Relaxed structures: Ba2Sn3O8

Films of Ba2Sn3O8 with (110) faces were cut to different thicknesses. Each has the bulk's composition, and bare surfaces. Indices refer to the conventional cell of the ordered crystal (C2/m). The in-plane lattice was held at the bulk's, and all atoms relaxed.

The (110) surface of Ba2Sn3O8 (C2/m), 5.7 Å film, relaxed in HSE06:
13
Lattice="5.4644 -0.0097 0 -2.1519 6.7509 0 0 0 17.4931" pbc="T T F"
O 0.055 6.36 6.774
Ba -0.137 0.734 6.951
O -1.048 3.464 7.001
Sn 0.484 4.649 7.543
O 1.493 2.752 8.022
O 2.333 5.313 8.157
Sn 3.318 3.586 8.747
O 4.304 1.859 9.336
O -0.322 4.43 9.471
Sn 0.687 2.533 9.95
O 2.22 3.718 10.492
Ba 1.308 6.448 10.542
O 1.117 0.822 10.719

The (110) surface of Ba2Sn3O8 (C2/m), 5.7 Å film, relaxed in PBEsol:
13
Lattice="5.4766 0 0 -2.1449 6.7154 0 0 0 17.4931" pbc="T T F"
O 0.054 6.377 6.804
Ba -0.142 0.751 6.974
O -1.05 3.443 6.983
Sn 0.489 4.642 7.542
O 1.504 2.735 8
O 2.347 5.325 8.171
Sn 3.332 3.575 8.747
O 4.317 1.825 9.322
O -0.317 4.415 9.493
Sn 0.698 2.508 9.951
O 2.237 3.707 10.51
Ba 1.329 6.399 10.519
O 1.133 0.772 10.689

The (110) surface of Ba2Sn3O8 (C2/m), 5.7 Å film, relaxed in r2SCAN:
13
Lattice="5.4751 -0.0066 0 -2.1523 6.7645 0 0 0 17.4931" pbc="T T F"
O 0.082 6.406 6.804
Ba -0.16 0.743 6.95
O -1.058 3.497 6.987
Sn 0.491 4.669 7.546
O 1.496 2.766 8.009
O 2.344 5.338 8.184
Sn 3.327 3.596 8.747
O 4.309 1.854 9.309
O -0.318 4.432 9.484
Sn 0.687 2.529 9.947
O 2.236 3.701 10.506
Ba 1.338 6.455 10.543
O 1.096 0.792 10.689

The (110) surface of Ba2Sn3O8 (C2/m), 11.4 Å film, relaxed in HSE06:
26
Lattice="5.4644 -0.0097 0 -2.1519 6.7509 0 0 0 23.1777" pbc="T T F"
O 0.023 6.39 6.846
Ba -0.082 0.791 6.989
O -1.028 3.437 6.958
Sn 0.466 4.645 7.537
O 2.344 5.269 8.016
O 1.442 2.737 8.194
Sn 3.286 3.566 8.68
O 4.35 1.926 9.358
O -0.394 4.535 9.436
Sn 0.566 2.764 10.219
Ba 1.215 6.554 10.392
O 2.283 3.844 10.467
O 1.165 0.97 10.997
O 0.012 3.056 12.181
O 4.358 0.172 12.711
Ba 3.275 4.214 12.786
Sn 0.612 1.263 12.959
O -0.581 6.242 13.742
O 2.292 2.09 13.819
Sn 3.355 0.451 14.497
O -0.265 1.29 14.984
O 2.146 5.499 15.162
Sn -1.44 6.132 15.641
O 2.205 0.59 16.22
Ba 1.259 3.235 16.189
O -0.998 4.387 16.331

The (110) surface of Ba2Sn3O8 (C2/m), 11.4 Å film, relaxed in PBEsol:
26
Lattice="5.4766 0 0 -2.1449 6.7154 0 0 0 23.1777" pbc="T T F"
O -1.036 3.444 6.94
O 0.021 6.431 6.881
Ba -0.099 0.826 7.009
Sn 0.465 4.662 7.541
O 2.354 5.305 8.032
O 1.443 2.742 8.179
Sn 3.295 3.579 8.682
O 4.36 1.915 9.346
O -0.4 4.546 9.46
Sn 0.568 2.762 10.221
Ba 1.232 6.527 10.389
O 2.293 3.854 10.483
O 1.168 0.948 10.981
O 0.019 3.062 12.197
O 4.37 0.155 12.695
Ba 3.287 4.197 12.789
Sn 0.619 1.247 12.957
O -0.558 6.179 13.718
O 2.303 2.094 13.832
Sn 3.368 0.43 14.496
O -0.256 1.268 14.999
O 2.164 5.42 15.146
Sn -1.423 6.063 15.637
O 2.223 0.566 16.238
Ba 1.286 3.183 16.169
O -0.979 4.294 16.297

The (110) surface of Ba2Sn3O8 (C2/m), 11.4 Å film, relaxed in r2SCAN:
26
Lattice="5.4751 -0.0066 0 -2.1523 6.7645 0 0 0 23.1777" pbc="T T F"
O -1.038 3.461 6.941
O 0.039 6.432 6.878
Ba -0.106 0.801 6.984
Sn 0.47 4.662 7.534
O 2.354 5.294 8.028
O 1.442 2.748 8.178
Sn 3.294 3.579 8.678
O 4.357 1.928 9.347
O -0.398 4.543 9.443
Sn 0.565 2.767 10.216
Ba 1.22 6.563 10.389
O 2.291 3.843 10.469
O 1.152 0.96 10.988
O 0.03 3.076 12.19
O 4.366 0.186 12.709
Ba 3.285 4.231 12.789
Sn 0.617 1.269 12.962
O -0.573 6.257 13.734
O 2.3 2.101 13.831
Sn 3.363 0.45 14.5
O -0.26 1.288 15
O 2.151 5.5 15.15
Sn -1.441 6.139 15.643
O 2.22 0.575 16.236
Ba 1.288 3.235 16.193
O -1.01 4.368 16.3

The (110) surface of Ba2Sn3O8 (C2/m), 17.1 Å film, relaxed in HSE06:
39
Lattice="5.4644 -0.0097 0 -2.1519 6.7509 0 0 0 28.8623" pbc="T T F"
O 0.031 6.379 6.861
Ba -0.072 0.781 6.989
O -1.022 3.423 6.956
Sn 0.471 4.627 7.538
O 2.35 5.253 8.011
O 1.45 2.721 8.201
Sn 3.292 3.555 8.685
O 4.36 1.917 9.354
O -0.389 4.522 9.436
Sn 0.572 2.75 10.229
Ba 1.211 6.553 10.357
O 2.287 3.835 10.472
O 1.151 0.942 11.004
O 0 3.045 12.181
O 4.353 0.145 12.676
Ba 3.296 4.255 12.795
Sn 0.595 1.248 12.966
O 2.301 2.076 13.73
O -0.642 6.246 13.905
Sn 3.324 0.431 14.431
O -0.327 1.376 14.958
O 2.194 5.536 15.132
Sn -1.564 6.374 15.896
Ba 1.199 3.357 16.068
O 2.294 0.716 16.186
O -0.969 4.577 16.681
O -2.121 6.68 17.858
O 2.208 3.777 18.391
Ba 3.285 1.06 18.506
Sn -1.541 4.871 18.634
O -0.58 3.1 19.426
O 0.135 5.695 19.509
Sn 1.203 4.057 20.177
O 3.045 4.891 20.662
O 2.145 2.359 20.852
Sn 4.024 2.985 21.325
Ba 1.255 0.09 21.873
O 0.053 4.199 21.906
O 4.465 1.233 22.001

The (110) surface of Ba2Sn3O8 (C2/m), 17.1 Å film, relaxed in PBEsol:
39
Lattice="5.4766 0 0 -2.1449 6.7154 0 0 0 28.8623" pbc="T T F"
O -1.035 3.45 6.937
O 0.025 6.44 6.897
Ba -0.096 0.835 7.008
Sn 0.466 4.663 7.54
O 2.356 5.308 8.024
O 1.445 2.744 8.186
Sn 3.296 3.587 8.685
O 4.366 1.926 9.34
O -0.4 4.552 9.459
Sn 0.569 2.768 10.231
Ba 1.221 6.545 10.354
O 2.292 3.865 10.486
O 1.148 0.939 10.99
O 0 3.071 12.196
O 4.359 0.148 12.661
Ba 3.3 4.257 12.797
Sn 0.596 1.254 12.965
O 2.309 2.099 13.738
O -0.629 6.2 13.893
Sn 3.332 0.434 14.431
O -0.329 1.384 14.969
O 2.21 5.485 15.124
Sn -1.554 6.33 15.897
Ba 1.218 3.327 16.065
O 2.304 0.721 16.202
O -0.958 4.513 16.666
O -2.106 6.645 17.872
O 2.227 3.719 18.376
Ba 3.297 1.039 18.508
Sn -1.527 4.816 18.631
O -0.557 3.033 19.403
O 0.153 5.658 19.522
Sn 1.223 3.997 20.177
O 3.074 4.84 20.677
O 2.162 2.276 20.839
Sn 4.053 2.921 21.322
Ba 1.283 0.034 21.854
O 0.077 4.134 21.925
O 4.494 1.144 21.966

The (110) surface of Ba2Sn3O8 (C2/m), 17.1 Å film, relaxed in r2SCAN:
39
Lattice="5.4751 -0.0066 0 -2.1523 6.7645 0 0 0 28.8623" pbc="T T F"
O -1.033 3.447 6.935
O 0.046 6.421 6.889
Ba -0.097 0.789 6.98
Sn 0.475 4.643 7.53
O 2.36 5.277 8.018
O 1.449 2.73 8.181
Sn 3.299 3.567 8.678
O 4.366 1.917 9.336
O -0.393 4.529 9.439
Sn 0.57 2.752 10.221
Ba 1.215 6.561 10.349
O 2.294 3.832 10.471
O 1.135 0.928 10.99
O 0.009 3.059 12.182
O 4.36 0.147 12.672
Ba 3.302 4.271 12.794
Sn 0.596 1.249 12.963
O 2.308 2.082 13.724
O -0.637 6.254 13.901
Sn 3.33 0.433 14.431
O -0.329 1.384 14.961
O 2.2 5.549 15.138
Sn -1.562 6.389 15.9
Ba 1.206 3.361 16.068
O 2.301 0.72 16.19
O -0.976 4.579 16.68
O -2.102 6.71 17.873
O 2.214 3.8 18.392
Ba 3.294 1.071 18.513
Sn -1.537 4.886 18.641
O -0.573 3.109 19.423
O 0.142 5.714 19.527
Sn 1.209 4.065 20.184
O 3.059 4.901 20.682
O 2.148 2.355 20.844
Sn 4.033 2.989 21.332
Ba 1.282 0.084 21.882
O 0.066 4.191 21.927
O 4.462 1.211 21.973
